Relaxed point defects in Sn2AgNa3S6 (C2/m)

Each is one defect in a periodic cell, named by the atoms that it adds and removes. Nearby atoms may have rearranged, and its site needn't be the most stable one. Unless it was free, the lattice is the bulk crystal's, which may come from another functional.

Ag in place of one S atom (Ag5Na12S23Sn8, charge -3), loosely relaxed in r2SCAN+rVV10:
48
Lattice="5.5093 -5.7185 -6.5468 5.5093 5.7185 -6.5468 7.6851 -5.7185 6.5611" pbc="T T T"
Na 13.168 -1.978 -9.769
Na 10.019 -0.01 -9.791
S 7.695 -3.771 -8.18
S 7.91 0.1 -8.107
S 14.206 -3.767 -7.913
S 10.89 -2.056 -7.877
S 7.606 3.691 -7.924
Ag 8.802 -5.597 -6.544
Sn 5.597 -3.823 -6.504
Sn 12.099 -3.799 -6.476
Sn 8.816 1.898 -6.514
Sn 5.488 3.796 -6.496
Sn 8.663 -1.959 -6.439
Ag 6.05 -1.305 -5.322
S 13.055 -5.742 -5.056
S 6.684 1.869 -5.123
S 6.601 -5.853 -4.983
S 16.434 -3.837 -5.041
S 13.357 -1.99 -5.049
S 9.844 0.124 -5.028
S 10.09 -3.731 -4.935
Na 14.389 -7.573 -3.294
Na 10.917 -5.755 -3.284
Na 14.321 -3.844 -3.295
Na 11.008 -1.679 -3.311
Na 7.762 -4.027 -3.226
Na 7.815 0.082 -3.159
Na 4.436 1.791 -3.236
Na 4.182 -1.993 -3.068
S 12.088 -3.479 -1.654
S 11.917 -7.765 -1.597
S 8.606 -2.018 -1.552
S 8.871 -5.939 -1.481
S 5.435 -3.698 -1.442
S 5.651 -0.014 -1.422
S 12.289 0.015 -1.387
Ag 13.116 -5.622 -1.049
Sn 9.983 -7.69 0.047
Sn 9.919 -3.845 0.018
Sn 6.608 -1.944 0.045
Ag 6.679 -5.716 0.068
Ag 9.896 -0.167 0.095
S 4.415 -1.977 1.421
S 11.32 -6.001 1.518
S 7.598 -3.634 1.617
S 11.233 -1.94 1.628
Na 8.857 -5.695 3.244
Na 5.432 -3.87 3.286

Ag in place of one Sn atom (Ag5Na12S24Sn7, charge -3), relaxed in r2SCAN+rVV10:
48
Lattice="5.5093 -5.7185 -6.5468 5.5093 5.7185 -6.5468 7.6851 -5.7185 6.5611" pbc="T T T"
Na 9.918 0.061 -9.941
Na 13.197 -1.864 -9.818
S 7.777 -3.673 -8.067
S 7.933 0.007 -8.065
S 14.187 -3.682 -8.01
S 10.939 -2.023 -7.991
S 7.608 3.653 -8.039
Sn 8.755 -1.958 -6.565
Sn 8.792 1.918 -6.578
Ag 8.717 -5.672 -6.54
Ag 15.505 -5.669 -6.528
Ag 5.511 -3.781 -6.543
Sn 12.102 -3.78 -6.542
Ag 12.105 -0.001 -6.545
Sn 5.514 3.865 -6.546
S 9.839 0.047 -5.161
S 13.043 -5.719 -5.097
S 10.029 -3.673 -5.056
S 13.278 -2.02 -5.097
S 6.693 1.963 -5.141
S 6.537 -5.885 -5.013
S 16.442 -3.665 -5.005
S 6.839 -1.875 -5.001
Na 7.639 -3.916 -3.358
Na 4.456 -1.823 -3.39
Na 10.938 -5.698 -3.258
Na 14.288 -3.906 -3.284
Na 11.023 -1.861 -3.26
Na 7.767 0.026 -3.275
Na 4.413 1.816 -3.25
Na 14.25 -7.548 -3.133
S 11.86 -7.607 -1.543
S 5.403 -3.631 -1.492
S 12.171 -0.168 -1.522
S 8.86 -5.676 -1.381
S 12.014 -3.756 -1.387
S 8.707 -2.054 -1.441
S 5.656 -0.008 -1.434
Sn 9.956 -7.674 0.031
Ag 13.188 -5.859 0.019
Sn 9.904 -3.804 0.033
Sn 6.6 -1.92 0.007
S 4.484 -2.05 1.444
S 10.778 -5.705 1.527
S 7.793 -3.628 1.51
S 11.09 -2.066 1.49
Na 8.789 -5.653 3.401
Na 5.541 -3.926 3.361

Ag in place of one Sn atom (Ag5Na12S24Sn7, charge -2, atomic moments summing to 0.8 μB), relaxed in r2SCAN+rVV10:
48
Lattice="5.5093 -5.7185 -6.5468 5.5093 5.7185 -6.5468 7.6851 -5.7185 6.5611" pbc="T T T"
Na 9.934 0.053 -9.935
Na 13.223 -1.898 -9.788
S 7.939 0.002 -8.073
S 7.75 -3.698 -8.039
S 14.204 -3.701 -7.991
S 10.939 -2.032 -7.98
S 7.599 3.639 -8.028
Ag 5.565 -3.822 -6.557
Sn 8.778 -1.947 -6.578
Sn 8.8 1.908 -6.584
Ag 8.744 -5.685 -6.511
Ag 15.448 -5.684 -6.495
Sn 12.114 -3.789 -6.528
Ag 12.108 -0.005 -6.521
Sn 5.526 3.841 -6.498
S 13.029 -5.727 -5.087
S 10.026 -3.642 -5.053
S 16.527 -3.649 -5.052
S 6.713 -1.988 -5.15
S 13.307 -2.035 -5.092
S 9.779 0.006 -5.133
S 6.681 1.919 -5.143
S 6.575 -5.925 -4.976
Na 7.66 -3.916 -3.35
Na 10.914 -5.682 -3.278
Na 14.324 -3.926 -3.31
Na 4.416 -1.81 -3.347
Na 7.713 -0.029 -3.29
Na 4.408 1.815 -3.256
Na 11.05 -1.774 -3.246
Na 14.243 -7.554 -3.147
S 11.88 -7.564 -1.56
S 5.412 -3.649 -1.485
S 8.864 -5.674 -1.391
S 12.004 -3.671 -1.411
S 8.7 -2.038 -1.448
S 5.641 -0.007 -1.433
S 12.249 -0.034 -1.4
Ag 13.181 -5.745 -0.051
Sn 9.969 -7.648 0.004
Sn 9.891 -3.802 0.027
Sn 6.589 -1.92 0.006
S 4.473 -2.068 1.442
S 10.787 -5.693 1.513
S 7.774 -3.647 1.494
S 11.065 -2.056 1.499
Na 8.795 -5.68 3.379
Na 5.515 -3.888 3.361

Sn in place of one S atom (Ag4Na12S23Sn9, charge -2), loosely relaxed in r2SCAN+rVV10:
48
Lattice="5.5093 -5.7185 -6.5468 5.5093 5.7185 -6.5468 7.6851 -5.7185 6.5611" pbc="T T T"
Na 9.87 0.039 -9.873
Na 13.228 -1.88 -9.795
S 7.705 -3.841 -8.248
S 7.811 0.155 -8.152
S 10.843 -1.922 -8.142
S 14.398 -3.621 -8.037
S 7.579 3.683 -7.945
Sn 8.856 -2.021 -6.715
Ag 8.859 -5.677 -6.568
Sn 5.594 -3.883 -6.634
Sn 8.807 1.872 -6.55
Sn 12.104 -3.82 -6.478
Ag 12.089 -0.101 -6.494
Sn 5.515 3.771 -6.483
Ag 15.357 -5.689 -6.417
Sn 6.586 -1.732 -5.149
S 6.651 1.91 -5.116
S 6.492 -5.854 -5.001
S 13.117 -5.899 -4.983
S 9.785 -3.678 -4.964
S 16.55 -3.674 -5.012
S 13.395 -1.868 -4.969
S 9.769 0.085 -5.047
Na 10.992 -1.798 -3.367
Na 10.948 -5.721 -3.325
Na 14.272 -3.867 -3.341
Na 4.471 1.755 -3.255
Na 14.332 -7.588 -3.23
Na 7.682 -4.055 -3.14
Na 4.172 -1.848 -3.089
Na 7.909 0.151 -3.008
S 11.97 -7.666 -1.504
S 11.976 -3.639 -1.484
S 8.715 -2.066 -1.456
S 5.649 -0.146 -1.538
S 8.959 -5.719 -1.4
S 5.426 -3.729 -1.419
S 12.227 -0.017 -1.377
Ag 13.178 -5.654 -0.358
Sn 9.872 -3.806 0.02
Sn 6.602 -1.916 0.008
Sn 9.928 -7.657 0.065
S 10.925 -5.702 1.427
S 4.457 -2.038 1.433
S 7.783 -3.71 1.464
S 11.092 -2.078 1.479
Na 5.537 -3.864 3.249
Na 8.804 -5.714 3.281

Sn in place of one S atom (Ag4Na12S23Sn9, charge -1, atomic moments summing to 0.6 μB), loosely relaxed in r2SCAN+rVV10:
48
Lattice="5.5093 -5.7185 -6.5468 5.5093 5.7185 -6.5468 7.6851 -5.7185 6.5611" pbc="T T T"
Na 9.94 0.025 -9.861
Na 13.237 -1.86 -9.813
S 7.708 -3.852 -8.264
S 7.892 0.093 -8.144
S 10.929 -2.053 -7.991
S 7.555 3.661 -7.968
S 14.236 -3.65 -7.936
Sn 8.811 -2.041 -6.661
Sn 8.813 1.867 -6.551
Sn 12.124 -3.814 -6.49
Ag 12.097 -0.005 -6.471
Sn 5.516 3.763 -6.481
Ag 15.425 -5.707 -6.364
S 13.084 -5.76 -5.084
S 10.057 -3.75 -5.053
S 13.293 -2.014 -5.062
Sn 6.519 -1.788 -5.084
S 9.802 0.073 -5.06
S 6.685 1.949 -5.106
S 6.505 -5.839 -5.029
S 16.54 -3.641 -4.997
Na 10.965 -5.739 -3.296
Na 14.295 -3.896 -3.301
Na 10.983 -1.797 -3.322
Na 4.468 1.774 -3.288
Na 14.32 -7.535 -3.229
Na 7.74 -4.037 -3.209
Na 4.172 -1.759 -3.053
Na 7.911 0.119 -3.062
S 11.898 -7.71 -1.588
S 5.409 -3.677 -1.459
S 11.968 -3.659 -1.455
S 8.713 -2.07 -1.459
S 8.919 -5.722 -1.388
S 5.709 0.007 -1.443
S 12.215 -0.021 -1.382
Ag 13.2 -5.701 -0.393
Sn 13.266 -9.583 -0.115
Sn 9.874 -3.805 0.028
Sn 6.591 -1.928 -0.004
Ag 3.286 0.025 -0.031
Sn 9.952 -7.639 0.054
S 4.452 -2.012 1.416
S 10.842 -5.694 1.459
S 7.785 -3.639 1.489
S 11.097 -2.059 1.488
Na 8.728 -5.75 3.245
Na 5.487 -3.889 3.239

Sn in place of one Na atom (Ag4Na11S24Sn9, charge +3), loosely relaxed in r2SCAN+rVV10:
48
Lattice="5.5093 -5.7185 -6.5468 5.5093 5.7185 -6.5468 7.6851 -5.7185 6.5611" pbc="T T T"
Na 13.29 -1.702 -9.824
Na 9.906 0.148 -9.832
S 7.713 -3.609 -8.186
S 10.882 -1.99 -8.199
S 14.157 -3.751 -8.134
S 7.821 0.059 -7.979
S 7.625 3.654 -7.929
Sn 12.071 -3.817 -6.666
Sn 8.762 -1.903 -6.61
Sn 8.865 1.896 -6.581
Ag 8.826 -5.745 -6.472
Sn 5.55 3.823 -6.488
Ag 12.146 -0.036 -6.443
S 12.997 -5.767 -5.275
S 10.01 -3.671 -5.22
S 13.282 -2.094 -5.17
S 6.686 -2.049 -5.174
S 9.801 -0.032 -5.186
S 6.49 -5.651 -5.132
S 16.547 -3.648 -5.091
S 6.585 2.123 -4.899
Na 14.222 -7.433 -3.262
Na 11.001 -5.675 -3.27
Na 7.734 -3.897 -3.292
Na 14.261 -3.892 -3.266
Na 4.412 -1.852 -3.274
Na 11.007 -1.859 -3.267
Na 7.719 -0.1 -3.336
Sn 4.42 1.935 -3.294
S 5.482 0.223 -1.743
S 11.989 -7.78 -1.448
S 5.466 -3.668 -1.447
S 8.708 -2.109 -1.386
S 12.179 -0.036 -1.351
S 9.013 -5.765 -1.28
S 11.999 -3.677 -1.307
Sn 9.827 -7.855 -0.124
Ag 13.173 -5.757 -0.092
Ag 9.85 -0.027 -0.088
Sn 13.15 -9.531 0.017
Sn 9.925 -3.822 0.118
Sn 6.674 -2.152 0.138
S 4.498 -2.056 1.435
S 7.846 -3.763 1.597
S 11.104 -1.988 1.653
S 10.999 -5.494 1.751
Na 5.483 -3.959 3.27
Na 8.773 -5.819 3.357

Sn in place of one Na atom (Ag4Na11S24Sn9, charge +1), loosely relaxed in r2SCAN+rVV10:
48
Lattice="5.5093 -5.7185 -6.5468 5.5093 5.7185 -6.5468 7.6851 -5.7185 6.5611" pbc="T T T"
Na 13.267 -1.758 -9.844
Na 9.907 0.087 -9.828
S 7.63 -3.669 -8.077
S 10.907 -2.012 -8.085
S 14.182 -3.673 -8.038
S 7.841 0.014 -7.983
S 7.629 3.658 -7.984
Sn 12.126 -3.82 -6.553
Sn 8.777 -1.909 -6.565
Sn 8.854 1.912 -6.554
Sn 5.537 3.807 -6.543
S 10 -3.675 -5.16
S 6.471 -5.707 -5.125
S 13.054 -5.707 -5.1
S 16.561 -3.698 -5.094
S 6.69 -2.059 -5.126
S 13.254 -2.031 -5.114
S 9.764 -0.024 -5.127
S 6.687 2.044 -5.044
Na 10.998 -5.713 -3.266
Na 7.72 -3.895 -3.271
Na 14.281 -3.898 -3.275
Na 4.409 -1.837 -3.276
Na 10.997 -1.83 -3.27
Na 7.715 -0.032 -3.281
Sn 4.397 1.893 -3.278
Na 14.245 -7.474 -3.246
S 11.99 -7.783 -1.469
S 5.652 -0.044 -1.45
S 8.936 -5.698 -1.444
S 5.447 -3.707 -1.445
S 12.004 -3.675 -1.388
S 8.739 -2.023 -1.421
S 12.236 -0.025 -1.421
Sn 13.147 -9.525 0.007
Sn 9.867 -7.663 -0.024
Ag 13.187 -5.742 -0.027
Sn 9.877 -3.817 0.006
Sn 6.617 -1.949 0.034
Ag 3.302 -0.022 0.026
Ag 9.883 0.02 -0.044
Ag 6.609 -5.705 0.056
S 10.838 -5.762 1.456
S 7.825 -3.674 1.5
S 4.496 -2.059 1.476
S 11.093 -2.011 1.54
Na 8.774 -5.751 3.281
Na 5.489 -3.947 3.272

Sn in place of one Na atom (Ag4Na11S24Sn9, charge +4, atomic moments summing to 0.8 μB), loosely relaxed in r2SCAN+rVV10:
48
Lattice="5.5093 -5.7185 -6.5468 5.5093 5.7185 -6.5468 7.6851 -5.7185 6.5611" pbc="T T T"
Na 13.294 -1.674 -9.815
Na 9.904 0.153 -9.831
S 14.145 -3.752 -8.163
S 7.705 -3.603 -8.191
S 10.873 -1.986 -8.203
S 7.796 0.104 -7.967
Sn 12.071 -3.823 -6.683
Sn 8.762 -1.887 -6.635
Sn 8.892 1.89 -6.545
Sn 5.545 3.837 -6.459
S 12.989 -5.761 -5.284
S 9.946 -3.735 -5.27
S 13.246 -2.1 -5.175
S 6.634 -1.994 -5.228
S 9.819 -0.065 -5.181
S 6.506 -5.612 -5.133
S 16.521 -3.666 -5.113
S 6.604 2.136 -4.891
Na 14.221 -7.412 -3.271
Na 11.002 -5.68 -3.266
Na 7.727 -3.867 -3.279
Na 14.272 -3.868 -3.268
Na 4.409 -1.881 -3.278
Na 11.002 -1.912 -3.27
Na 7.731 -0.111 -3.337
Sn 4.42 1.942 -3.296
S 5.477 0.219 -1.756
S 11.98 -7.78 -1.458
S 5.489 -3.686 -1.431
S 8.747 -2.105 -1.37
S 12.175 -0.07 -1.362
S 9.021 -5.755 -1.259
S 12.058 -3.737 -1.267
S 2.17 -1.996 -1.317
Sn 9.803 -7.872 -0.142
Ag 9.847 -0.022 -0.07
Sn 13.123 -9.544 -0.012
Ag 13.167 -5.765 -0.006
Ag 3.314 -0.03 0.002
Ag 6.644 -5.749 0.073
Sn 9.934 -3.821 0.141
Sn 6.687 -2.156 0.145
S 4.5 -2.042 1.442
S 7.853 -3.761 1.614
S 11.11 -1.98 1.658
S 11.014 -5.504 1.76
Na 8.763 -5.827 3.34
Na 5.484 -3.975 3.268

Sn in place of one Ag atom (Ag3Na12S24Sn9, charge +3), loosely relaxed in r2SCAN+rVV10:
48
Lattice="5.5093 -5.7185 -6.5468 5.5093 5.7185 -6.5468 7.6851 -5.7185 6.5611" pbc="T T T"
Na 13.197 -1.794 -9.807
Na 9.871 0 -9.814
S 14.215 -3.661 -8.036
S 10.902 -2.013 -8.01
S 7.663 -0.005 -7.952
S 7.601 -3.658 -7.942
S 7.597 3.663 -7.944
Ag 8.831 -5.715 -6.544
Sn 12.101 -3.803 -6.543
Sn 8.875 -1.955 -6.522
Ag 12.104 -0.002 -6.539
Sn 8.869 1.956 -6.525
S 6.46 -5.722 -5.071
S 13.07 -5.714 -5.122
S 13.306 -2.009 -5.084
S 6.596 -1.865 -5.142
S 9.712 0.003 -5.135
S 6.606 1.873 -5.137
S 9.999 -3.657 -5.043
Na 10.954 -5.718 -3.356
Na 14.326 -7.551 -3.337
Na 7.682 -3.931 -3.264
Na 14.328 -3.883 -3.335
Na 11.014 -1.787 -3.28
Na 4.378 -1.837 -3.198
Na 7.748 -0.002 -3.185
Na 4.377 1.837 -3.205
S 5.398 -3.71 -1.45
S 8.699 -2.068 -1.495
S 12.24 -0.001 -1.47
S 12.103 -7.59 -1.4
S 8.987 -5.718 -1.407
S 12.103 -3.846 -1.409
S 5.634 0 -1.42
Sn 13.193 -9.581 0.012
Sn 9.833 -7.669 -0.012
Sn 13.189 -5.71 0.011
Sn 9.838 -3.767 -0.016
Sn 6.596 -1.912 0.008
Sn 13.192 -1.862 0.011
Ag 9.869 -0.005 -0.015
S 11.104 -9.378 1.408
S 11.037 -5.716 1.42
S 11.098 -2.054 1.403
S 7.805 -3.705 1.464
S 4.485 -2.055 1.497
Na 8.831 -5.716 3.278
Na 5.506 -3.926 3.263

Sn in place of one Ag atom (Ag3Na12S24Sn9, charge +1), relaxed in r2SCAN+rVV10:
48
Lattice="5.5093 -5.7185 -6.5468 5.5093 5.7185 -6.5468 7.6851 -5.7185 6.5611" pbc="T T T"
Na 13.236 -1.773 -9.789
Na 9.953 0.002 -9.835
S 7.607 -3.676 -8
S 14.214 -3.681 -7.998
S 10.924 -2.041 -8.005
S 7.902 -0.003 -8.042
S 7.595 3.669 -8.007
Sn 8.844 -1.953 -6.552
Sn 8.842 1.951 -6.559
Ag 15.392 -5.716 -6.524
Sn 12.106 -3.805 -6.542
S 6.481 -5.72 -5.113
S 13.049 -5.72 -5.096
S 10.008 -3.674 -5.078
S 6.716 -2.076 -5.067
S 13.289 -2.04 -5.081
S 9.727 -0.001 -5.128
S 6.717 2.08 -5.062
Na 14.32 -7.529 -3.299
Na 10.965 -5.724 -3.309
Na 14.313 -3.913 -3.304
Na 10.98 -1.774 -3.291
Na 7.721 -3.944 -3.249
Na 4.387 -1.806 -3.234
Na 7.731 0 -3.237
Na 4.386 1.814 -3.239
S 11.985 -7.797 -1.48
S 5.413 -3.679 -1.459
S 11.985 -3.643 -1.474
S 8.693 -2.041 -1.461
S 8.974 -5.719 -1.412
S 5.653 0.001 -1.443
S 12.221 0.003 -1.429
Sn 13.195 -9.551 0.009
Sn 9.862 -7.667 0.019
Ag 6.596 -5.716 0.009
Sn 13.193 -5.72 0.011
Sn 9.856 -3.766 0.012
Sn 6.593 -1.914 0.004
Sn 13.191 -1.885 0.011
Ag 3.312 0 -0.027
S 11.108 -9.386 1.468
S 10.802 -5.714 1.503
S 7.779 -3.673 1.468
S 4.486 -2.037 1.46
S 11.094 -2.042 1.46
Na 5.464 -3.945 3.249
Na 8.751 -5.716 3.296

One interstitial Ag atom (Ag9Na24S48Sn16, charge +1), relaxed in r2SCAN+rVV10:
97
Lattice="-13.1944 0 -0.0143 -6.5972 11.4371 -0.0071 4.4215 0 -13.1007" pbc="T T T"
Sn -8.802 1.941 -13.113
Sn -2.147 1.942 -13.106
Sn -5.474 3.834 -13.109
Sn 1.123 3.793 -13.102
Ag -2.176 5.719 -13.106
Sn -12.072 7.603 -13.117
Sn -5.475 7.644 -13.11
Sn -8.744 9.496 -13.113
Sn -2.205 9.495 -13.106
Ag -5.432 0.004 -11.725
S -1.225 0.001 -11.674
S -7.587 3.671 -11.657
S -11.105 5.707 -11.676
S -4.508 5.731 -11.668
S -7.883 0 -11.637
S 2.298 2.035 -11.637
S -4.247 2.122 -11.606
S -0.985 3.689 -11.643
S -7.582 7.751 -11.649
S -0.989 7.768 -11.649
S -10.847 9.319 -11.616
S -4.301 9.404 -11.645
Na 3.268 0 -9.782
Na 0.02 1.812 -9.827
Na -9.886 3.905 -9.834
Na -3.27 3.959 -9.786
Na -13.169 5.714 -9.843
Na -6.572 5.723 -9.836
Na -9.868 7.478 -9.795
Na -3.289 7.532 -9.828
Na -6.576 9.625 -9.833
Na -3.136 0 -9.691
Na -6.678 1.877 -9.718
Na -13.271 9.561 -9.725
S -5.331 0 -8.027
S 1.225 0 -7.967
S -8.886 2.03 -8.002
S -2.255 2.066 -8.015
S -12.169 3.68 -8.022
S -5.561 3.697 -8.007
S -8.637 5.699 -8.01
S -2.039 5.737 -8.003
S -12.157 7.738 -8.013
S -5.57 7.755 -8.014
S -15.484 9.404 -8.012
S -8.853 9.369 -8.024
Ag -7.685 0 -6.56
Ag -1.088 0 -6.553
Sn -4.372 1.925 -6.568
Sn -7.685 3.794 -6.558
Sn -1.088 3.825 -6.552
Ag -10.984 5.718 -6.564
Ag -4.387 5.719 -6.556
Sn -14.283 7.644 -6.567
Sn -7.685 7.613 -6.559
Sn -10.968 9.512 -6.576
Sn -11 1.925 -6.549
Sn -4.402 9.512 -6.543
S -10.04 0.001 -5.092
S -3.402 0.001 -5.138
S -6.485 2.033 -5.113
S 0.079 2.068 -5.087
S -9.811 3.699 -5.112
S -3.203 3.683 -5.098
S -13.332 5.739 -5.116
S -6.734 5.7 -5.108
S -3.213 7.741 -5.104
S -9.8 7.758 -5.104
S -13.083 9.407 -5.123
S -6.519 9.372 -5.096
Na 0.96 0.001 -3.413
Na -8.7 1.876 -3.398
Na -15.292 9.561 -3.405
Na -5.444 0 -3.323
Na -2.197 1.812 -3.279
Na -5.484 3.905 -3.284
Na -12.102 3.962 -3.33
Na -8.8 5.723 -3.284
Na -2.202 5.714 -3.277
Na -12.082 7.532 -3.293
Na -5.504 7.477 -3.326
Na -8.793 9.625 -3.285
S -7.487 0.001 -1.481
S -4.472 2.033 -1.466
S -11.121 2.12 -1.509
S -14.385 3.686 -1.477
S -7.784 3.67 -1.462
S -7.787 7.748 -1.468
S -14.38 7.766 -1.468
S -17.72 9.315 -1.519
S -11.071 9.402 -1.475
S -0.951 0 -1.43
S -10.863 5.73 -1.45
S -4.265 5.706 -1.443
Ag -16.537 11.434 -1.394
Ag -3.298 0 -0.002
Ag -13.194 5.718 -0.013

One Na vacancy (Ag8Na23S48Sn16, charge -1), relaxed in r2SCAN+rVV10:
95
Lattice="-13.1944 0 -0.0143 -6.5972 11.4371 -0.0071 4.4215 0 -13.1007" pbc="T T T"
Ag 1.126 0.011 -13.084
Sn -8.774 1.925 -13.107
Sn -2.173 1.924 -13.097
Sn -5.474 3.802 -13.104
Sn 1.135 3.829 -13.101
Ag -8.771 5.732 -13.068
Ag -2.18 5.724 -13.097
Sn -12.051 7.64 -13.117
Sn -5.498 7.647 -13.108
Sn -2.174 9.516 -13.097
Ag -12.052 11.403 -13.096
S -7.812 0.001 -11.665
S -11.102 5.712 -11.714
S -4.527 5.721 -11.656
S -7.581 7.754 -11.681
S -10.881 9.387 -11.681
S -7.812 11.435 -11.67
S -4.292 2.042 -11.645
S 2.313 2.061 -11.63
S -7.585 3.673 -11.648
S -0.996 3.687 -11.645
S -0.989 7.757 -11.646
S -4.292 9.406 -11.647
Na -13.107 9.596 -9.854
Na -9.878 0.001 -9.84
Na -6.579 1.806 -9.829
Na 0.016 1.808 -9.836
Na -3.281 3.912 -9.832
Na -9.878 4.016 -9.838
Na -13.103 5.767 -9.831
Na -6.654 5.767 -9.848
Na -3.281 7.529 -9.833
Na -6.637 9.605 -9.824
Na -9.877 11.353 -9.84
S 1.251 0 -7.999
S -2.268 2.039 -8.019
S -8.875 2.058 -8.032
S -12.171 3.67 -8.031
S -5.566 3.683 -8.021
S -8.655 5.71 -7.964
S -2.035 5.72 -8.008
S -12.172 7.747 -7.994
S -5.571 7.755 -8.018
S -15.464 9.402 -8.033
S -8.876 9.381 -8.002
S -11.943 11.432 -8.01
Ag -7.688 0.009 -6.581
Sn -10.982 1.924 -6.57
Sn -4.389 1.923 -6.568
Sn -7.696 3.828 -6.563
Sn -1.087 3.802 -6.561
Ag -10.984 5.729 -6.596
Ag -4.383 5.723 -6.566
Sn -14.258 7.647 -6.57
Sn -7.705 7.64 -6.562
Sn -10.973 9.501 -6.563
Sn -4.387 9.516 -6.567
Ag -7.705 11.401 -6.589
S -10.023 0.002 -5.126
S -3.438 0.012 -5.107
S 0.085 2.024 -5.106
S -6.513 2.052 -5.111
S -9.814 3.673 -5.089
S -3.207 3.681 -5.103
S -13.32 5.706 -5.115
S -6.716 5.732 -5.097
S -9.801 7.76 -5.064
S -3.191 7.762 -5.106
S -13.096 9.416 -5.094
S -6.493 9.392 -5.093
Na -5.491 0.004 -3.283
Na -8.792 1.808 -3.284
Na -2.192 1.808 -3.281
Na -12.089 3.898 -3.289
Na -5.491 3.912 -3.282
Na -8.792 5.717 -3.282
Na -2.192 5.717 -3.282
Na -12.089 7.527 -3.289
Na -5.492 7.525 -3.283
Na -15.387 9.634 -3.295
Na -8.789 9.638 -3.28
Na -5.492 11.433 -3.282
S -7.543 0.011 -1.458
S -11.068 2.022 -1.455
S -4.469 2.05 -1.452
S -14.364 3.671 -1.489
S -7.777 3.68 -1.462
S -10.859 5.706 -1.461
S -4.268 5.731 -1.467
S -14.375 7.757 -1.511
S -7.791 7.76 -1.456
S -17.686 9.389 -1.488
S -11.082 9.414 -1.486
S -0.96 0.001 -1.436
Sn -13.204 9.502 -0.015
